Relaxed structures from a DFT study of a C dangling bond (backed by three Si) near the interface of SiO2 on the polar faces of 4H-SiC

They can include metastable forms and reference structures, such as a clean host or a free molecule. Learned potentials proposed many of the starting structures, and made any amorphous part.

A reaction's end (C91H9O64Si120, net moment 1 μB), relaxed in r2SCAN:
284
Lattice="11.0972 0 0 -0.4268 11.089 0 -0.8096 0.6209 25.9901" pbc="T T T"
C 4.042 4.621 0.494
C 4.93 1.619 0.644
C 9.929 3.043 0.634
C 3.167 7.605 0.621
C 1.868 2.363 0.73
C 0.988 5.312 0.738
C 6.156 6.838 0.703
C 8.263 9.006 0.708
C 10.847 0.096 0.757
C 7.861 0.86 0.797
C 7.056 3.849 0.784
C 9.197 6.054 0.807
C 0.179 8.278 0.799
C 5.291 9.775 0.812
C 2.312 10.551 0.76
Si 3.606 2.882 1.224
Si 2.752 5.843 1.195
Si 0.555 3.562 1.296
Si 5.729 5.104 1.267
Si 7.86 7.293 1.347
Si 4.865 8.047 1.344
Si 1.892 8.806 1.334
Si 1.449 0.645 1.372
Si 9.651 1.382 1.406
Si 6.579 2.147 1.386
Si 8.761 4.306 1.391
Si -0.222 6.579 1.447
Si 9.977 9.489 1.369
Si 7.003 10.203 1.394
Si 4.027 11.02 1.361
C 2.755 5.822 3.135
C 3.61 2.875 3.151
C 0.598 3.589 3.208
C 5.735 5.071 3.175
C 7.874 7.288 3.234
C 4.874 8.036 3.227
C 1.902 8.785 3.227
C 4.029 11.012 3.242
C 1.461 0.65 3.252
C 9.58 1.368 3.273
C 6.59 2.112 3.252
C 8.742 4.333 3.263
C -0.222 6.556 3.296
C 9.994 9.5 3.254
C 7.016 10.245 3.264
Si 5.301 3.357 3.839
Si 2.323 4.1 3.799
Si 7.442 5.564 3.848
Si 4.45 6.306 3.825
Si 6.16 0.391 3.883
Si 3.175 1.156 3.852
Si 0.197 1.879 3.887
Si 8.299 2.611 3.882
Si 10.446 4.824 3.884
Si 1.496 7.054 3.853
Si 9.578 7.784 3.89
Si 6.584 8.518 3.872
Si 3.602 9.28 3.866
Si 0.613 10.007 3.873
Si 8.723 10.728 3.892
C 5.307 3.359 5.739
C 2.332 4.102 5.718
C 7.439 5.572 5.742
C 4.454 6.316 5.728
C 1.492 7.056 5.747
C 6.163 0.394 5.766
C 3.179 1.153 5.754
C 0.19 1.88 5.771
C 8.294 2.61 5.763
C 10.442 4.831 5.764
C 9.58 7.789 5.772
C 6.585 8.532 5.758
C 3.605 9.282 5.761
C 0.618 10.01 5.769
C 8.723 10.74 5.774
Si 1.474 0.652 6.393
Si 9.575 1.378 6.383
Si 6.582 2.118 6.378
Si 3.605 2.874 6.38
Si 0.633 3.609 6.373
Si 8.727 4.34 6.369
Si 5.729 5.088 6.362
Si 2.758 5.821 6.376
Si -0.219 6.561 6.371
Si 7.864 7.301 6.372
Si 4.879 8.041 6.38
Si 1.904 8.78 6.39
Si 10.008 9.515 6.398
Si 7.014 10.255 6.399
Si 4.03 11.006 6.394
C 8.73 4.344 8.247
C 5.725 5.097 8.245
C -0.215 6.568 8.247
C 7.862 7.315 8.245
C 1.474 0.658 8.285
C 9.575 1.379 8.256
C 6.58 2.115 8.26
C 3.61 2.873 8.28
C 0.641 3.613 8.253
C 2.756 5.826 8.276
C 4.881 8.048 8.271
C 1.903 8.784 8.279
C 10.008 9.522 8.282
C 7.013 10.265 8.289
C 4.03 11.007 8.288
Si 6.992 3.845 8.841
Si 9.162 6.1 8.833
Si 7.872 0.905 8.917
Si 4.88 1.641 8.938
Si 1.906 2.389 8.922
Si 10.037 3.094 8.851
Si 4.031 4.596 8.917
Si 1.05 5.333 8.91
Si 6.162 6.817 8.894
Si 3.184 7.553 8.919
Si 0.195 8.288 8.904
Si 8.295 9.032 8.909
Si 5.306 9.771 8.924
Si 2.327 10.511 8.916
Si -0.667 11.254 8.909
C 10.049 3.088 10.713
C 6.984 3.841 10.692
C 9.161 6.111 10.682
C 7.876 0.915 10.827
C 1.906 2.402 10.828
C 4.036 4.603 10.823
C 1.049 5.336 10.82
C 6.165 6.822 10.79
C 3.189 7.56 10.824
C 0.191 8.288 10.795
C 8.294 9.037 10.803
C 5.308 9.776 10.827
C 2.324 10.517 10.804
C -0.67 11.266 10.8
C 4.878 1.644 10.867
Si 8.731 4.347 11.111
Si 1.47 0.669 11.411
Si 5.77 5.085 11.396
Si -0.259 6.554 11.406
Si 7.88 7.292 11.399
Si 1.894 8.793 11.425
Si 10.012 9.536 11.405
Si 7.018 10.272 11.447
Si 9.585 1.419 11.456
Si 6.604 2.157 11.456
Si 3.599 2.896 11.5
Si 0.602 3.616 11.458
Si 2.762 5.837 11.458
Si 4.899 8.054 11.468
Si 4.021 10.992 11.481
C 8.738 4.335 12.835
C 1.475 0.676 13.266
C 5.814 5.078 13.276
C -0.287 6.532 13.31
C 7.899 7.268 13.297
C 1.877 8.795 13.3
C 10.016 9.556 13.275
C 7.019 10.277 13.335
C 9.582 1.45 13.433
C 6.617 2.174 13.389
C 0.564 3.625 13.41
C 2.782 5.858 13.362
C 4.918 8.053 13.409
C 4.02 10.979 13.401
C 3.582 2.921 13.46
Si 7.635 5.434 13.811
Si 8.354 2.875 13.893
Si 10.194 4.79 13.862
Si 4.552 6.298 13.927
Si 1.42 7.071 13.905
Si 9.594 7.814 13.865
Si 0.618 10.046 13.894
Si 8.728 10.776 13.938
Si 6.168 0.426 13.973
Si 3.164 1.148 13.957
Si 0.224 1.875 13.991
Si 5.346 3.412 13.969
Si 2.246 4.195 14.044
Si 6.66 8.526 13.975
Si 3.557 9.217 14.037
C 8.718 4.403 15.161
H 1.263 7.148 15.352
O 9.532 7.953 15.497
O 0.675 10.225 15.54
O 6.061 0.436 15.59
O 2.964 1.039 15.587
O 5.506 3.629 15.601
O 4.789 6.17 15.557
O 6.982 8.571 15.609
O 8.732 10.526 15.571
O 0.429 1.673 15.651
O 1.992 4.493 15.658
O 3.337 8.952 15.656
Si 8.48 9.018 16.146
Si 1.537 0.565 16.214
H 8.695 4.448 16.247
Si 5.182 4.921 16.527
Si 6.213 0.777 17.149
H 10.393 1.774 17.102
Si 2.395 5.151 17.095
O 2.451 6.767 17.1
Si 3.085 8.265 17.12
O 7.442 1.812 17.313
O 3.873 4.579 17.411
O 4.873 1.505 17.719
O 6.271 5.3 17.654
O 8.739 8.986 17.714
O 1.671 0.461 17.811
O 4.543 8.207 17.806
O 6.056 10.445 17.895
O 10.004 1.559 17.961
O 2.089 9.135 18.055
O 1.48 4.602 18.309
Si 8.595 2.191 18.385
O 8.717 3.813 18.512
O 8.934 6.518 18.708
Si 5.566 9.102 18.668
Si 1.47 10.362 18.914
Si 8.385 8.025 18.962
Si 4.539 2.251 19.123
O 6.774 8.114 19.087
O 2.976 2.628 19.267
Si 5.876 5.068 19.252
O 5.472 3.516 19.413
Si 8.695 5.11 19.488
Si 1.869 3.735 19.639
O 0.026 10.076 19.562
H 4.829 5.973 19.715
O 8.138 1.506 19.779
O 4.826 9.579 20.012
O 7.218 5.256 20.139
O 0.517 3.037 20.192
O 2.473 10.702 20.16
O 4.958 1.187 20.254
O 9.066 8.624 20.288
O 9.796 4.911 20.645
Si 4.023 10.808 20.666
O 2.446 4.709 20.833
Si -0.993 9.763 20.774
Si 8.658 1.209 21.276
Si -0.519 3.648 21.3
O 9.256 11.039 21.283
O 9.519 2.515 21.725
O 1.066 6.768 21.695
O -0.121 9.156 21.994
Si 1.662 5.317 22.123
O 7.335 0.911 22.189
O 4.439 10.762 22.229
O 0.45 4.274 22.462
Si 0.269 7.768 22.693
Si 5.611 11.529 23.062
O 10.025 7.031 23.218
O 2.543 5.593 23.46
H 7.581 2.981 23.733
O 5.301 1.595 23.914
O 9.226 4.611 23.939
O 1.231 8.008 23.967
O 4.015 3.7 24.187
O 6.114 10.546 24.226
O 9.759 2.035 24.322
O 5.06 5.979 24.319
O 3.979 8.197 24.268
O 6.722 8.192 24.314
O 8.707 10.361 24.337
O -0.003 11.23 24.345
O 2.635 1.578 24.362
Si 9.746 6.027 24.446
O 2.458 10.155 24.382
Si 3.618 5.18 24.592
Si 4.082 2.211 24.75
Si 8.659 3.241 24.681
H 6.175 4.848 24.775
Si 5.339 7.513 24.833
Si 2.49 8.591 24.766
Si 7.313 9.664 24.831
Si 1.498 11.324 24.906
Si 9.613 11.645 24.875
O 0.055 5.869 25.277
O 6.586 4.193 25.377
O 8.609 6.757 25.361
O 7.578 1.561 25.554
H 0.992 2.964 25.623
H -0.652 8.849 25.693
H 4.519 10.426 25.71
